Relaxed structures: amorphous Ti51Si35Ta14 oxide

A learned potential made each cell by melting and quenching, and DFT then relaxed it at 0 K.

A cell of the glass, with its volume free (O68Si12Ta4Ti17), relaxed in r2SCAN+rVV10:
101
Lattice="11.3373 0 0 0 11.3373 0 0 0 11.3373" pbc="T T T"
Si 2.518 2.68 0.158
O 9.69 6.621 0.288
O 9.299 1.264 0.535
Ti 7.68 2.331 0.551
Ta 2.826 6.027 0.588
O 5.839 2.122 0.848
O 2.348 4.189 0.802
O 6.409 10.605 0.843
Ti 5.339 7.541 0.995
O 2.095 9.863 1.064
Ti 4.803 0.775 1.169
O 3.149 1.597 1.185
O 4.705 5.915 1.262
O 10.806 3.297 1.484
Si 9.775 6.349 1.879
O 6.9 8.074 1.892
O 4.535 8.877 2.147
Ti 9.293 0.366 2.245
O 2.454 7.066 2.156
O 8.58 5.348 2.343
O 10.155 10.138 2.308
O 8.004 2.781 2.357
O 11.197 5.643 2.359
Ti 6.35 9.628 2.505
Ta 2.453 8.941 2.593
Si 11.26 4.089 2.801
O 9.689 7.679 2.755
O 5.064 0.23 3.023
O 7.696 11.15 3.081
O 10.309 1.344 3.215
Si 8.453 4.04 3.283
O 1.338 3.607 3.39
O 0.738 8.773 3.376
Si 10.454 8.943 3.375
O 10.026 3.791 3.901
O 2.986 10.235 3.935
O 3.071 1.598 4.084
Si 3.88 0.215 4.189
O 6.395 9.431 4.348
Si 2.012 2.717 4.583
O 7.533 4.287 4.571
Ti 6.766 0.147 4.732
O 9.884 9.125 4.88
O 7.589 1.705 5.011
Ti 10.389 1.857 5.043
O 0.821 1.946 5.314
O 4.84 0.1 5.513
O 10.087 0.227 5.567
O 2.725 3.745 5.591
O 6.76 6.968 5.824
O 5.222 2.951 5.857
Ti 7.003 3.209 5.973
O 4.645 5.499 6.064
Ti 6.85 8.751 6.057
O 7.534 10.716 6.165
Si 4.093 4.012 6.378
Ta 9.585 9.988 6.595
O 9.883 2.605 6.681
Si 5.994 5.997 6.843
O 5.286 9.093 6.864
O 6.894 4.694 7.231
O 8.376 8.657 7.162
O 2.601 10.699 7.178
Ti 4.419 10.582 7.365
O 11.161 9.693 7.52
O 7.469 2.391 7.676
Si 10.13 1.586 7.92
O 9.133 0.253 7.975
O 0.297 0.995 8.045
O 3.896 3.899 7.975
O 5.425 0.472 8.176
O 5.521 6.723 8.224
Ti 1.181 10.761 8.283
O 2.613 7.188 8.528
Ti 7.249 0.674 8.574
O 11.133 6.979 8.859
O 8.681 5.206 9.046
Ti 7.628 3.679 9.106
O 4.228 9.405 9.21
O 9.778 2.409 9.272
Ti 4.255 7.41 9.303
Si 1.242 7.461 9.394
O 7.22 10.334 9.425
Si 4.337 4.071 9.516
O 1.35 9.086 9.607
O 5.953 4.015 9.694
O 2.08 0.039 9.833
Ti 10.04 5.949 9.947
O 7.293 1.692 10.031
O 3.847 5.515 10.137
O 3.572 2.871 10.284
O 11.032 4.498 10.359
Ti 5.894 9.892 10.467
O 6.01 8.059 10.642
Ti 2.787 9.992 10.613
O 1.381 6.664 10.829
O 1.034 2.193 10.973
Ta 10.589 2.804 11.017
O 8.48 3.684 11.079
O 4.349 10.987 11.067
O 3.631 7.823 11.178

A cell of the glass, with its volume free (O69Si11Ta6Ti16), relaxed in r2SCAN+rVV10:
102
Lattice="10.9403 0 0 0 10.9403 0 0 0 10.9403" pbc="T T T"
O 1.364 8.199 0.076
O 9.431 0.455 0.169
O 8.589 5.602 0.328
Si 4.036 6.257 0.296
O 0.961 1.353 0.395
Ta 10.161 4.589 0.493
O 2.98 10.162 0.485
O 5.329 1.556 0.727
Ti 4.967 3.335 1.076
O 3.704 4.877 1.109
O 3.714 7.644 1.051
Si 2.519 8.73 1.105
Si 10.647 0.715 1.243
Ti 6.906 5.819 1.267
O 6.563 4.068 1.503
O 0.885 4.335 1.597
O 6.859 9.154 1.588
Ti 5.884 10.757 1.552
O 0.178 10.217 1.79
O 10.206 1.741 2.412
O 10.694 7.01 2.397
O 3.587 2.886 2.463
Ti 2.37 4.401 2.541
O 9.487 4.481 2.456
O 8.042 6.895 2.504
O 4.514 10.195 2.481
O 5.556 6.281 2.556
O 2.102 8.859 2.714
Si 7.654 8.482 2.824
O 6.717 0.679 2.935
O 9.104 9.18 2.984
Ta 10.938 8.825 3.127
O 2.922 5.958 3.277
Ti 9.577 6.04 3.51
Si 4.448 6.373 3.739
Ti 9.639 2.8 3.785
O 7.868 2.769 3.948
O 2.812 0.646 4.048
Ta 3.631 9.675 4.138
Si 6.724 1.656 4.233
Ti 3.427 2.259 4.244
O 4.317 7.92 4.234
O 1.924 3.533 4.274
O 6.994 8.578 4.294
O 5.307 2.404 4.491
O 0.164 9.947 4.647
O 10.064 4.432 4.81
O 10.666 7.418 4.758
O 4.81 5.326 4.935
O 8.348 6.274 5.048
O 9.924 1.718 5.267
O 4.87 10.533 5.278
O 2.451 9.373 5.605
O 7.066 0.877 5.651
O 1.616 5.926 5.915
Ti 7.559 7.81 5.892
Si 1.017 9.969 6.024
O 3.511 3.137 6.144
Ti 8.938 4.783 6.234
Ta 1.881 4.125 6.311
Ti 5.156 4.219 6.356
O 7.019 4.231 6.365
Si 6.019 10.806 6.351
O 1.018 0.541 6.549
Ti 0.27 7.081 6.486
Si 10.712 1.581 6.68
O 0.487 3.028 6.792
O 6.594 9.375 6.844
O 6.494 6.845 6.895
O 8.945 8.315 7.05
O 0.488 8.91 7.139
O 10.029 5.905 7.153
O 8.984 3.506 7.599
O 4.689 5.315 7.701
O 5.57 2.763 7.847
O 5.486 0.247 7.882
O 9.991 1.159 8.075
Ti 7.284 3.557 8.207
O 2.082 4.486 8.183
O 1.308 7.001 8.372
Ti 5.858 6.441 8.573
Si 8.721 8.717 8.618
O 4.906 8.138 8.881
Ta 6.159 9.512 8.885
O 8.116 10.217 8.891
O 7.123 5.125 8.982
Si 1.734 5.663 9.217
O 7.369 7.924 9.161
O 1.309 10.314 9.221
Ti 0.799 8.574 9.307
O 3.435 1.324 9.416
Ta 5.27 1.685 9.517
O 7.349 1.981 9.464
O 9.987 8.398 9.543
Ti 9.101 1.445 9.642
O 3.094 6.111 9.948
O 4.944 3.457 10.207
O 0.453 5.321 10.16
O 5.745 10.644 10.341
Ti 2.174 0.421 10.36
O 9.694 3.035 10.526
O 5.623 6.262 10.807

A cell of the glass, with its volume free (O66Si11Ta4Ti17), relaxed in r2SCAN+rVV10:
98
Lattice="11.0107 0 0 0 11.0107 0 0 0 11.0107" pbc="T T T"
Si 0.981 0.338 0.038
O 9.057 2.969 0.002
O 0.928 7.272 0.062
Ti 4.064 8.172 0.112
Ti 9.327 4.741 0.18
O 2.223 1.413 0.325
O 8.649 0.518 0.417
Ti 6.234 3.094 0.469
O 4.234 6.402 0.463
O 5.364 9.375 0.527
O 4.486 3.478 1.018
O 0.042 4.708 0.967
O 2.763 8.665 1.251
O 8.825 6.12 1.367
Ta 7.978 7.742 1.403
O 4.505 0.685 1.52
Ti 3.534 5.123 1.526
Si 1.501 7.687 1.547
O 0.585 10.878 1.532
Ti 3.279 2.003 1.617
Si 5.297 10.323 1.846
O 7.02 2.341 1.853
Ti 8.152 0.772 2.141
O 11.002 2.327 2.102
O 2.202 3.75 2.053
O 6.318 7.265 2.143
Si 0.551 3.825 2.257
O 2.181 6.395 2.336
O 6.839 10.611 2.277
O 0.356 8.234 2.472
O 8.85 8.813 2.614
O 4.4 5.457 3.03
Ti 0.508 0.817 3.118
O 4.632 9.587 3.103
O 9.633 0.12 3.205
O 2.421 1.394 3.298
O 6.753 4.557 3.408
O 4.734 2.243 3.748
O 0.051 4.361 3.713
Ti 6.226 6.288 3.688
Ta 10.357 9.146 3.829
O 7.979 1.709 3.934
Ti 6.48 2.891 4.016
Ti 3.159 6.585 4.119
O 0.776 10.299 4.201
O 7.738 6.802 4.525
Si 3.498 1.568 4.569
O 2.72 8.26 4.601
O 10.82 1.824 4.727
O 4.902 7.18 4.716
O 10.255 7.582 4.888
Ta 4.377 9.258 4.987
Ti 9.21 0.946 5.094
O 2.568 5.26 5.142
O 3.81 0.117 5.202
O 6.324 9.418 5.279
Ti 10.42 3.776 5.378
O 9.296 10.003 5.373
Si 8.995 6.795 5.574
O 2.951 2.628 5.661
O 6.581 3.065 5.749
O 9.441 5.279 5.876
O 9.137 2.611 6.247
Si 2.375 4.049 6.202
O 7.793 0.546 6.417
Ti 7.688 9.656 6.38
O 0.796 3.863 6.504
O 8.479 7.763 6.798
O 4.272 9.034 6.895
Ta 7.518 2.315 7.374
O 3.113 4.551 7.533
O 1.584 9.401 7.715
O 5.773 1.612 7.772
O 7.324 9.506 8.193
Ti 3.31 9.627 8.248
O 7.299 4.003 8.251
O 1.088 6.741 8.608
Ti 8.221 8.106 8.81
O 8.551 1.577 8.871
O 7.12 6.581 8.924
O 10.03 8.599 8.938
Si 3.572 4.226 9.035
O 4.07 0.07 9.081
Si 4.837 1.474 9.068
Ti 0.777 8.589 9.126
O 3.703 2.626 9.16
Si 6.634 5.102 9.233
O 5.023 4.905 9.263
O 3.376 8.275 9.463
O 10.028 5.354 9.703
Ti 0.854 5.743 9.989
O 2.456 4.739 10.122
O 10.868 1.164 10.198
O 1.348 10.024 10.218
Si 9.294 1.518 10.305
O 5.88 1.801 10.313
O 8.013 8.373 10.695
O 7.1 4.652 10.778

A cell of the glass, with its volume free (O68Si12Ta4Ti17), relaxed in r2SCAN+rVV10:
101
Lattice="11.0975 0 0 0 11.0975 0 0 0 11.0975" pbc="T T T"
Ti 6.299 2.432 0.157
O 0.572 1.218 0.407
Ti 2.317 1.731 0.468
O 2.955 11.017 0.49
O 2.048 7.509 0.746
O 4.722 1.67 0.883
O 2.145 4.952 0.946
Ti 5.021 10.909 0.891
Ti 10.095 8.134 1.189
Ti 2.162 9.287 1.215
O 0.144 9.614 1.355
O 5.036 5.148 1.587
O 9.677 2.107 1.729
O 7.035 3.064 1.657
O 8.416 8.42 1.719
Ti 10.518 0.266 1.901
O 3.956 9.343 1.924
O 2.319 2.638 2.029
O 6.268 10.505 2.088
O 10.743 6.857 2.338
Si 2.01 4.198 2.353
O 9.082 4.852 2.472
O 9.04 10.723 2.624
Ti 8.476 3.18 2.661
O 0.531 4.387 2.928
Si 4.711 4.852 3.14
Si 10.44 5.476 3.118
O 1.923 9.474 3.147
Ta 7.587 9.533 3.15
O 0.45 0.492 3.319
O 3.108 4.832 3.369
O 5.281 3.441 3.667
O 5.818 8.637 3.754
Ti 3.666 9.405 3.795
O 5.474 6.004 3.953
O 7.827 3.04 4.346
O 8.362 8.223 4.413
O 4.231 11.018 4.388
O 7.521 10.76 4.633
O 10.251 5.53 4.728
Si 5.435 7.399 4.714
Ti 0.802 10.45 4.752
Si 6.301 3.128 4.88
O 3.854 7.841 4.947
O 10.579 9.318 5.08
O 5.918 1.698 5.517
O 2.263 9.556 5.587
Si 9.247 8.591 5.712
Si 4.788 0.549 5.786
O 1.462 6.621 5.875
O 6.07 4.266 6.011
O 0.542 0.566 6.1
O 6.189 7.3 6.13
Ti 10.907 6.033 6.321
Ti 7.509 11.016 6.405
O 3.568 1.247 6.583
O 8.665 1.431 6.611
O 9.74 7.352 6.633
Ta 2.538 8.002 6.694
O 5.681 10.633 6.676
O 8.476 9.551 6.761
O 3.922 6.864 7.374
Si 5.951 4.151 7.625
Si 5.522 7.03 7.58
O 1.532 2.855 7.746
O 10.802 4.847 7.766
Ti 0.358 0.77 7.86
O 4.519 3.475 7.993
O 1.082 7.968 7.975
O 3.374 9.326 7.998
O 7.217 3.298 8.086
Ta 3.268 2.082 8.272
Ti 8.5 2.062 8.254
O 6.04 5.647 8.256
O 5.966 8.216 8.543
O 10.711 10.352 8.497
O 7.794 0.388 8.675
O 1.958 0.476 8.688
O 10.367 2.095 8.821
Ta 0.707 4.017 9.125
O 4.28 0.863 9.321
Ti 0.272 8.855 9.316
Ti 3.3 10.302 9.425
O 1.472 5.666 9.696
O 2.373 2.858 10.074
Si 6.204 8.546 10.095
O 1.783 9.386 10.225
O 7.592 9.361 10.241
Si 7.909 10.94 10.22
O 8.218 2.489 10.364
O 5.795 3.916 10.369
O 3.846 6.204 10.395
O 10.339 7.892 10.484
O 4.931 9.54 10.511
O 10.765 3.778 10.662
O 9.335 0.195 10.914
O 6.605 0.534 10.942
Ti 9.894 2.14 10.918
O 6.347 7.174 10.941
Ti 5.414 5.6 10.999
Si 2.346 6.142 11.003
